Relaxed structures from a DFT study of Si on Ge's site at the 90° Shockley partial in Ge (Fd-3m)

They can include metastable forms and reference structures, such as a clean host or a free molecule. Learned potentials proposed many of the starting structures, and made any amorphous part.

The defect in the dipole's cell (Ge575Si), relaxed in r2SCAN:
576
Lattice="19.6782 -19.7375 0.0104 21.9969 19.7375 -0.0297 0 0 16.0607" pbc="T T T"
Ge 20.502 -16.855 0.015
Ge 22.784 -16.017 0.013
Ge 15.735 -13.566 0.013
Ge 22.694 -13.559 0.009
Ge 18.053 -12.737 0.014
Ge 24.973 -12.693 0.007
Ge 11.011 -10.305 0.02
Ge 18.021 -10.27 0.009
Ge 24.947 -10.251 0.003
Ge 20.343 -9.45 0.007
Ge 20.375 -6.987 0.008
Ge 27.269 -6.993 -0.006
Ge 15.732 -6.16 0.002
Ge 22.7 -6.163 0.004
Ge 29.575 -6.192 0.017
Ge 8.612 -6.146 0.009
Ge 15.834 -3.69 0.002
Ge 22.806 -3.701 0.004
Ge 29.61 -3.746 0.025
Ge 3.828 -2.877 0.021
Ge 18.207 -2.879 0.002
Ge 25.139 -2.876 -0.005
Ge 18.523 -0.426 0.009
Ge 1.126 0.416 0.031
Ge 20.857 0.418 -0.011
Ge 35.502 2.832 0.038
Ge 7.672 2.918 -0.005
Ge 21.154 2.871 0.001
Ge 14.357 3.02 0.016
Ge 30.635 3.584 0.046
Ge 23.502 3.702 0
Ge 37.816 3.706 0.001
Ge 16.661 3.765 0.003
Ge 30.652 6.086 0.014
Ge 16.721 6.202 0.006
Ge 23.61 6.164 -0.002
Ge 33.003 6.923 -0.005
Ge 19.026 7.007 -0.002
Ge 25.952 6.974 0.001
Ge 25.982 9.443 -0.003
Ge 12.158 9.458 -0.014
Ge 19.046 9.455 0.001
Ge 14.458 10.255 0.022
Ge 21.35 10.283 -0.007
Ge 28.316 10.259 0.009
Ge 21.314 12.74 -0.009
Ge 28.289 12.738 -0.005
Ge 16.719 13.506 -0.016
Ge 23.618 13.565 -0.011
Ge 23.522 16.025 -0.013
Ge 18.891 16.838 -0.015
Ge 3.493 -0.413 0.082
Ge 7.949 0.449 0.072
Ge 14.432 12.687 0.056
Ge 31.92 -2.986 0.152
Ge 13.925 0.642 0.274
Ge 32.483 -0.645 0.679
Ge 11.605 0.649 1.304
Ge 34.791 -0.637 1.724
Ge 11.042 3.002 1.841
Ge 12.198 -6.084 1.943
Ge 12.234 -3.578 1.875
Ge 24.342 0.407 1.937
Ge 8.715 7.068 1.937
Ge 17.045 -16.852 2.022
Ge 19.339 -16.013 2.024
Ge 19.235 -13.556 2.018
Ge 26.124 -13.526 1.998
Ge 14.5 -12.805 2.018
Ge 21.537 -12.73 2.015
Ge 14.498 -10.305 2.01
Ge 21.504 -10.273 2.011
Ge 28.376 -10.248 1.982
Ge 16.838 -9.468 2.019
Ge 30.69 -9.494 2.001
Ge 9.839 -9.44 2.025
Ge 23.807 -9.437 2.012
Ge 30.682 -7.076 2.008
Ge 16.874 -6.986 2.022
Ge 23.836 -6.986 2.011
Ge 9.844 -6.929 2.012
Ge 19.219 -6.171 2.017
Ge 26.146 -6.166 2.003
Ge 5.033 -3.688 2.034
Ge 19.327 -3.703 2.021
Ge 26.24 -3.712 2.005
Ge 35.221 -3.024 2.009
Ge 21.677 -2.875 2.009
Ge 28.553 -2.906 2.042
Ge 7.355 -2.827 2.043
Ge 14.679 -2.816 1.987
Ge 21.969 -0.42 1.99
Ge 28.818 -0.442 1.96
Ge 17.492 0.424 2.038
Ge 39.367 0.422 1.987
Ge 4.263 2.887 2.014
Ge 17.719 2.881 2.015
Ge 24.661 2.86 1.994
Si 34.181 3.535 2.003
Ge 27.056 3.645 1.989
Ge 20.041 3.706 2.01
Ge 6.508 3.769 1.98
Ge 13.271 3.898 1.997
Ge 34.162 6.01 1.993
Ge 27.13 6.127 1.996
Ge 20.146 6.163 2.006
Ge 13.298 6.304 2.01
Ge 29.493 6.919 2.038
Ge 15.608 7.035 2.014
Ge 22.466 6.995 2.004
Ge 29.508 9.424 2.014
Ge 15.611 9.462 2.025
Ge 22.499 9.457 2.004
Ge 17.903 10.281 2.008
Ge 24.82 10.28 2.002
Ge 17.864 12.725 2.006
Ge 24.794 12.747 2
Ge 20.151 13.557 2
Ge 27.115 13.58 2.003
Ge 20.049 16.008 1.991
Ge 22.328 16.847 1.992
Ge 22.015 19.31 2.002
Ge 32.969 -6.282 2.102
Ge 15.178 -0.385 2.085
Ge 4.668 0.435 2.088
Ge 31.764 2.776 2.113
Ge 32.955 -3.859 2.161
Ge 7.083 -0.356 2.196
Ge 31.116 0.365 2.416
Ge 11.741 -0.357 3.608
Ge 35.751 0.359 3.821
Ge 11.13 -2.765 3.91
Ge 38.169 -0.433 3.933
Ge 27.668 0.383 3.937
Ge 35.466 2.835 3.948
Ge 9.886 3.854 3.861
Ge 9.872 6.278 3.921
Ge 20.511 -16.85 4.031
Ge 22.79 -16.009 4.032
Ge 15.727 -13.585 4.02
Ge 22.69 -13.558 4.023
Ge 18.047 -12.751 4.023
Ge 24.977 -12.727 4.016
Ge 11.009 -10.312 4.024
Ge 18.021 -10.284 4.021
Ge 24.939 -10.284 4.015
Ge 20.343 -9.46 4.019
Ge 27.231 -9.465 3.997
Ge 13.335 -9.431 4.008
Ge 20.377 -6.998 4.018
Ge 27.234 -7.037 4.009
Ge 13.351 -6.926 3.985
Ge 29.544 -6.306 4.012
Ge 22.697 -6.166 4.016
Ge 8.683 -6.057 4.03
Ge 15.713 -6.132 4.027
Ge 29.572 -3.9 4.025
Ge 36.333 -3.773 4.043
Ge 22.803 -3.708 4.012
Ge 15.789 -3.649 4.034
Ge 8.67 -3.535 4.023
Ge 3.798 -2.888 4.031
Ge 18.184 -2.863 4.029
Ge 25.125 -2.883 4.008
Ge 3.474 -0.423 4.037
Ge 25.353 -0.426 3.984
Ge 1.147 0.425 4.011
Ge 20.875 0.416 4.033
Ge 28.173 2.813 4.032
Ge 14.293 2.909 3.981
Ge 21.167 2.872 4.014
Ge 7.62 3.016 4.014
Ge 16.606 3.712 4.018
Ge 23.516 3.699 4.002
Ge 37.799 3.684 3.985
Ge 16.698 6.166 4.02
Ge 23.622 6.167 4.006
Ge 33.002 6.912 4.006
Ge 19.008 6.984 4.012
Ge 25.968 6.98 4.001
Ge 12.159 7.072 4.014
Ge 19.036 9.435 4.011
Ge 12.152 9.491 4.021
Ge 26.002 9.46 4.004
Ge 14.465 10.245 4.041
Ge 21.339 10.271 4.011
Ge 28.341 10.294 4.013
Ge 21.304 12.729 4.008
Ge 28.337 12.791 4.005
Ge 16.718 13.523 4.024
Ge 23.607 13.554 4.005
Ge 23.501 16.011 3.999
Ge 18.898 16.851 3.997
Ge 18.502 -0.41 4.086
Ge 14.035 0.446 4.063
Ge 30.622 3.573 4.141
Ge 30.646 6.077 4.08
Ge 14.448 12.666 4.075
Ge 31.8 -3.003 4.181
Ge 8.049 0.628 4.3
Ge 31.241 -0.649 4.718
Ge 10.359 0.64 5.342
Ge 28.92 -0.644 5.748
Ge 39.346 0.41 5.941
Ge 10.921 2.982 5.87
Ge 17.009 -16.864 6.029
Ge 19.314 -16.028 6.034
Ge 19.222 -13.568 6.034
Ge 26.122 -13.51 6.039
Ge 14.552 -12.742 6.027
Ge 21.527 -12.743 6.032
Ge 14.527 -10.264 6.014
Ge 21.492 -10.285 6.03
Ge 28.384 -10.258 6
Ge 23.795 -9.458 6.022
Ge 30.684 -9.46 6.037
Ge 9.839 -9.45 6.034
Ge 16.86 -9.447 6.026
Ge 16.891 -6.978 6.022
Ge 23.816 -7.01 6.025
Ge 30.679 -7.039 6.045
Ge 9.845 -6.942 6.032
Ge 19.233 -6.167 6.024
Ge 26.122 -6.204 6.017
Ge 12.192 -6.092 6.009
Ge 26.183 -3.768 6.02
Ge 5.015 -3.711 6.028
Ge 19.343 -3.705 6.023
Ge 12.221 -3.588 5.985
Ge 28.486 -3.022 6.007
Ge 21.691 -2.873 6.022
Ge 35.17 -2.917 6.026
Ge 7.317 -2.824 6.019
Ge 21.987 -0.421 6.033
Ge 34.893 -0.447 5.95
Ge 24.322 0.423 6.013
Ge 4.269 2.9 6.028
Ge 17.706 2.874 6.028
Ge 24.64 2.876 6.02
Ge 13.232 3.743 5.998
Ge 20.038 3.698 6.019
Ge 27.014 3.686 6.018
Ge 34.314 3.664 6.017
Ge 6.519 3.793 6.043
Ge 34.23 6.14 6.014
Ge 13.266 6.189 6.006
Ge 20.143 6.16 6.019
Ge 27.111 6.155 6.021
Ge 8.731 7.047 5.956
Ge 15.573 6.99 6.028
Ge 22.468 6.984 6.015
Ge 15.593 9.43 6.045
Ge 22.498 9.447 6.015
Ge 29.498 9.45 6.029
Ge 17.895 10.248 6.02
Ge 24.821 10.265 6.013
Ge 17.868 12.69 6.016
Ge 24.788 12.733 6.01
Ge 20.147 13.557 6.013
Ge 27.107 13.56 6.011
Ge 20.056 16.016 6.009
Ge 22.337 16.852 6.008
Ge 22.035 19.319 5.981
Ge 32.978 -6.265 6.088
Ge 32.954 -3.843 6.141
Ge 14.633 -2.815 6.067
Ge 6.803 -0.385 6.129
Ge 4.499 0.432 6.068
Ge 17.322 0.429 6.095
Ge 31.991 2.801 6.138
Ge 29.466 6.961 6.052
Ge 14.895 -0.346 6.203
Ge 32.614 0.388 6.435
Ge 10.228 -0.39 7.62
Ge 27.949 0.343 7.85
Ge 10.851 -2.803 7.916
Ge 36.04 0.382 7.925
Ge 9.888 3.842 7.911
Ge 20.499 -16.855 8.044
Ge 22.782 -16.018 8.043
Ge 15.735 -13.564 8.042
Ge 22.694 -13.559 8.04
Ge 18.053 -12.736 8.044
Ge 24.973 -12.693 8.037
Ge 11.009 -10.298 8.046
Ge 18.022 -10.269 8.04
Ge 24.947 -10.251 8.033
Ge 13.345 -9.455 8.024
Ge 20.344 -9.449 8.038
Ge 27.249 -9.433 8.008
Ge 13.378 -6.966 8.001
Ge 20.375 -6.987 8.038
Ge 27.269 -6.993 8.025
Ge 15.732 -6.159 8.032
Ge 22.7 -6.163 8.034
Ge 29.576 -6.191 8.047
Ge 8.613 -6.147 8.038
Ge 36.322 -3.794 8.01
Ge 8.528 -3.669 8.028
Ge 15.835 -3.689 8.033
Ge 22.806 -3.701 8.034
Ge 18.208 -2.878 8.032
Ge 25.138 -2.877 8.025
Ge 18.523 -0.426 8.039
Ge 25.522 -0.432 7.958
Ge 38.342 -0.435 7.986
Ge 20.858 0.418 8.019
Ge 28.21 2.811 7.986
Ge 35.525 2.82 8.03
Ge 7.671 2.918 8.025
Ge 21.155 2.871 8.03
Ge 14.358 3.02 8.046
Ge 23.503 3.702 8.028
Ge 37.826 3.708 8.026
Ge 16.661 3.765 8.033
Ge 30.651 6.088 8.044
Ge 16.721 6.202 8.036
Ge 23.61 6.164 8.028
Ge 9.864 6.264 7.965
Ge 32.999 6.934 8.02
Ge 12.163 7.037 8.008
Ge 19.026 7.007 8.029
Ge 25.952 6.974 8.031
Ge 25.982 9.443 8.027
Ge 12.158 9.458 8.016
Ge 19.047 9.455 8.031
Ge 21.35 10.282 8.023
Ge 28.316 10.259 8.039
Ge 21.314 12.74 8.02
Ge 28.29 12.738 8.025
Ge 16.719 13.509 8.014
Ge 23.619 13.565 8.019
Ge 23.522 16.025 8.017
Ge 18.894 16.835 8.015
Ge 29.611 -3.746 8.055
Ge 3.828 -2.877 8.051
Ge 3.492 -0.413 8.112
Ge 1.125 0.416 8.061
Ge 7.949 0.449 8.102
Ge 30.622 3.585 8.069
Ge 14.458 10.256 8.053
Ge 14.432 12.688 8.086
Ge 31.921 -2.985 8.183
Ge 13.925 0.642 8.305
Ge 32.483 -0.643 8.712
Ge 11.605 0.649 9.334
Ge 34.793 -0.63 9.754
Ge 12.234 -3.577 9.905
Ge 11.042 3.002 9.871
Ge 19.234 -13.557 10.048
Ge 26.123 -13.527 10.029
Ge 14.505 -12.795 10.049
Ge 21.537 -12.731 10.045
Ge 14.502 -10.298 10.041
Ge 21.503 -10.274 10.042
Ge 28.376 -10.248 10.012
Ge 16.841 -9.463 10.05
Ge 30.69 -9.494 10.032
Ge 23.806 -9.438 10.042
Ge 30.683 -7.075 10.039
Ge 23.834 -6.987 10.041
Ge 9.844 -6.928 10.042
Ge 19.221 -6.169 10.048
Ge 26.144 -6.169 10.033
Ge 12.198 -6.083 9.973
Ge 26.237 -3.715 10.035
Ge 35.222 -3.019 10.039
Ge 21.677 -2.874 10.039
Ge 14.679 -2.816 10.017
Ge 21.969 -0.419 10.02
Ge 28.808 -0.449 9.99
Ge 24.342 0.407 9.967
Ge 39.367 0.42 10.017
Ge 4.26 2.886 10.045
Ge 17.72 2.881 10.045
Ge 24.66 2.86 10.024
Ge 34.172 3.531 10.031
Ge 27.054 3.645 10.019
Ge 20.043 3.706 10.041
Ge 6.506 3.769 10.01
Ge 13.272 3.898 10.027
Ge 27.129 6.127 10.027
Ge 34.16 6.052 10.023
Ge 20.146 6.163 10.037
Ge 13.298 6.304 10.04
Ge 15.608 7.035 10.044
Ge 22.466 6.995 10.035
Ge 8.715 7.068 9.967
Ge 29.508 9.425 10.045
Ge 22.499 9.457 10.034
Ge 17.903 10.282 10.038
Ge 24.821 10.28 10.032
Ge 17.864 12.726 10.037
Ge 24.794 12.747 10.03
Ge 20.151 13.556 10.03
Ge 27.115 13.58 10.033
Ge 20.051 16.006 10.022
Ge 22.329 16.847 10.022
Ge 22.015 19.31 10.032
Ge 17.044 -16.853 10.052
Ge 19.338 -16.014 10.054
Ge 9.839 -9.438 10.056
Ge 16.876 -6.983 10.052
Ge 32.97 -6.281 10.132
Ge 5.033 -3.689 10.064
Ge 19.328 -3.702 10.051
Ge 28.549 -2.912 10.072
Ge 7.355 -2.828 10.073
Ge 15.178 -0.384 10.115
Ge 4.667 0.435 10.118
Ge 17.493 0.424 10.069
Ge 31.712 2.761 10.144
Ge 29.491 6.92 10.068
Ge 15.611 9.463 10.055
Ge 32.956 -3.857 10.191
Ge 7.083 -0.356 10.227
Ge 31.101 0.354 10.446
Ge 11.741 -0.357 11.638
Ge 11.13 -2.766 11.94
Ge 35.759 0.353 11.858
Ge 9.886 3.854 11.891
Ge 24.977 -12.728 12.047
Ge 24.939 -10.284 12.045
Ge 20.343 -9.46 12.05
Ge 27.231 -9.466 12.028
Ge 13.335 -9.429 12.039
Ge 20.377 -6.998 12.049
Ge 27.234 -7.038 12.039
Ge 13.351 -6.924 12.016
Ge 29.544 -6.307 12.043
Ge 22.697 -6.166 12.047
Ge 22.802 -3.709 12.043
Ge 25.124 -2.884 12.038
Ge 25.351 -0.427 12.015
Ge 38.173 -0.438 11.966
Ge 1.146 0.425 12.042
Ge 27.665 0.381 11.969
Ge 35.487 2.823 12.015
Ge 14.294 2.909 12.012
Ge 21.167 2.872 12.045
Ge 7.619 3.016 12.044
Ge 16.606 3.712 12.048
Ge 23.518 3.699 12.034
Ge 37.808 3.686 12.02
Ge 16.698 6.166 12.05
Ge 23.622 6.166 12.036
Ge 9.872 6.278 11.951
Ge 32.998 6.922 12.042
Ge 19.008 6.984 12.042
Ge 25.968 6.979 12.032
Ge 12.159 7.072 12.045
Ge 19.036 9.436 12.041
Ge 26.002 9.459 12.034
Ge 21.339 10.271 12.042
Ge 28.341 10.294 12.044
Ge 21.304 12.728 12.039
Ge 28.338 12.791 12.035
Ge 23.607 13.553 12.035
Ge 23.501 16.011 12.03
Ge 18.9 16.848 12.028
Ge 20.508 -16.85 12.063
Ge 22.788 -16.01 12.063
Ge 15.727 -13.583 12.051
Ge 22.689 -13.559 12.054
Ge 18.047 -12.75 12.053
Ge 11.007 -10.305 12.058
Ge 18.022 -10.283 12.051
Ge 8.683 -6.059 12.062
Ge 15.714 -6.13 12.057
Ge 29.571 -3.902 12.056
Ge 36.333 -3.77 12.075
Ge 15.789 -3.648 12.065
Ge 8.67 -3.536 12.054
Ge 3.798 -2.888 12.061
Ge 18.184 -2.863 12.06
Ge 3.473 -0.423 12.067
Ge 18.502 -0.409 12.116
Ge 14.035 0.446 12.094
Ge 20.876 0.417 12.064
Ge 28.165 2.813 12.066
Ge 30.645 6.079 12.11
Ge 12.152 9.491 12.051
Ge 14.465 10.245 12.071
Ge 14.448 12.667 12.105
Ge 16.717 13.525 12.055
Ge 31.8 -3.005 12.212
Ge 30.609 3.574 12.178
Ge 8.048 0.627 12.33
Ge 31.238 -0.653 12.749
Ge 10.359 0.64 13.372
Ge 28.918 -0.645 13.779
Ge 10.921 2.982 13.9
Ge 14.527 -10.264 14.044
Ge 28.384 -10.258 14.031
Ge 26.122 -6.205 14.048
Ge 12.192 -6.092 14.041
Ge 12.221 -3.589 14.015
Ge 28.485 -3.023 14.037
Ge 7.316 -2.824 14.05
Ge 34.894 -0.446 13.985
Ge 24.322 0.423 14.045
Ge 39.346 0.411 13.973
Ge 13.231 3.743 14.028
Ge 20.038 3.698 14.049
Ge 34.23 6.139 14.045
Ge 13.266 6.189 14.036
Ge 20.143 6.16 14.05
Ge 8.731 7.047 13.986
Ge 22.468 6.984 14.046
Ge 22.498 9.447 14.046
Ge 17.895 10.247 14.05
Ge 24.821 10.265 14.044
Ge 17.868 12.69 14.046
Ge 24.788 12.733 14.04
Ge 20.147 13.557 14.044
Ge 27.107 13.56 14.042
Ge 20.056 16.016 14.041
Ge 22.337 16.852 14.039
Ge 22.034 19.319 14.013
Ge 17.009 -16.864 14.066
Ge 19.314 -16.029 14.069
Ge 19.222 -13.568 14.065
Ge 26.122 -13.51 14.069
Ge 14.552 -12.743 14.059
Ge 21.527 -12.743 14.063
Ge 21.492 -10.285 14.061
Ge 9.839 -9.45 14.07
Ge 23.795 -9.458 14.053
Ge 30.684 -9.461 14.067
Ge 16.86 -9.447 14.056
Ge 16.891 -6.978 14.053
Ge 23.816 -7.01 14.055
Ge 30.679 -7.04 14.075
Ge 9.845 -6.942 14.066
Ge 32.978 -6.266 14.118
Ge 19.233 -6.167 14.055
Ge 26.182 -3.768 14.05
Ge 5.014 -3.711 14.058
Ge 19.343 -3.705 14.054
Ge 21.691 -2.874 14.053
Ge 35.17 -2.917 14.06
Ge 14.633 -2.815 14.098
Ge 21.987 -0.421 14.065
Ge 4.499 0.432 14.098
Ge 17.322 0.429 14.126
Ge 4.269 2.9 14.058
Ge 17.706 2.874 14.058
Ge 24.64 2.876 14.053
Ge 27.015 3.686 14.054
Ge 34.314 3.664 14.065
Ge 6.519 3.793 14.073
Ge 27.112 6.155 14.052
Ge 15.573 6.99 14.059
Ge 29.466 6.961 14.084
Ge 15.593 9.43 14.075
Ge 29.498 9.45 14.06
Ge 32.954 -3.844 14.172
Ge 6.802 -0.385 14.159
Ge 14.895 -0.347 14.233
Ge 31.991 2.8 14.167
Ge 32.613 0.387 14.462
Ge 10.228 -0.39 15.651
Ge 10.851 -2.803 15.946
Ge 27.952 0.344 15.882
Ge 9.888 3.842 15.942
Ge 27.249 -9.433 16.039
Ge 13.377 -6.968 16.032
Ge 36.322 -3.797 16.041
Ge 25.524 -0.432 15.989
Ge 38.337 -0.43 16.018
Ge 36.032 0.391 15.964
Ge 28.219 2.811 16.021
Ge 9.864 6.264 15.995
Ge 12.163 7.037 16.039
Ge 13.345 -9.457 16.055
Ge 8.528 -3.669 16.059
